Relaxed point defects in SnSe2 (P-3m1)

Each is one defect in a periodic cell, named by the atoms that it adds and removes. Nearby atoms may have rearranged, and its site needn't be the most stable one. Unless it was free, the lattice is the bulk crystal's, which may come from another functional.

One Se vacancy (Se47Sn24), relaxed in r2SCAN+rVV10:
71
Lattice="0 0 12.4633 11.4764 6.6259 0 -11.4764 6.6259 0" pbc="T T T"
Sn -5.672 9.965 0.023
Sn 5.672 9.965 0.023
Sn -7.715 6.652 0.076
Sn 7.715 6.652 0.076
Sn 0 0.66 1.001
Se -1.886 5.423 1.498
Se 1.887 5.423 1.498
Se -3.795 2.29 1.575
Se 3.795 2.29 1.575
Se -5.724 5.55 1.584
Se 5.725 5.55 1.584
Se 0 8.799 1.585
Se -3.775 8.856 1.579
Se 3.775 8.856 1.579
Se -1.959 12.094 1.706
Se 1.959 12.094 1.706
Se -1.899 1.097 4.647
Se 1.899 1.097 4.647
Se 0 4.39 4.643
Se -1.925 7.712 4.647
Se 1.925 7.712 4.647
Se -3.827 4.408 4.664
Se 3.827 4.408 4.664
Se -5.744 7.723 4.659
Se 5.744 7.723 4.659
Se -3.838 11.018 4.668
Se 0 11.022 4.666
Se 3.839 11.018 4.668
Sn -1.908 3.302 6.231
Sn 1.908 3.302 6.231
Sn -7.652 6.61 6.226
Sn -3.826 6.612 6.235
Sn 0 6.616 6.211
Sn 3.827 6.612 6.235
Sn 7.652 6.61 6.226
Sn -5.743 9.925 6.248
Sn -1.915 9.921 6.242
Sn 1.915 9.921 6.242
Sn 5.743 9.925 6.248
Sn 0 13.239 6.24
Se 0 2.192 7.811
Se -5.742 5.521 7.812
Se -1.902 5.508 7.803
Se 1.902 5.508 7.803
Se 5.743 5.521 7.812
Se -7.665 8.814 7.81
Se -3.824 8.818 7.819
Se 0 8.803 7.805
Se 3.825 8.818 7.819
Se 7.665 8.814 7.81
Se -1.915 12.142 7.812
Se 1.915 12.142 7.812
Se -3.968 4.505 10.782
Se 3.969 4.505 10.782
Se 0 4.391 10.868
Se -7.679 4.472 10.914
Se 7.68 4.472 10.914
Se -1.939 7.734 10.886
Se 1.939 7.734 10.886
Se -5.788 7.772 10.921
Se 5.789 7.772 10.921
Se 0 11.037 10.878
Se -1.753 1.084 11.097
Se 1.754 1.084 11.097
Sn -2.126 3.409 12.211
Sn 2.126 3.409 12.211
Sn 0 6.648 12.426
Sn -1.825 10.014 12.43
Sn 1.825 10.014 12.43
Sn -3.85 6.684 12.456
Sn 3.85 6.684 12.456
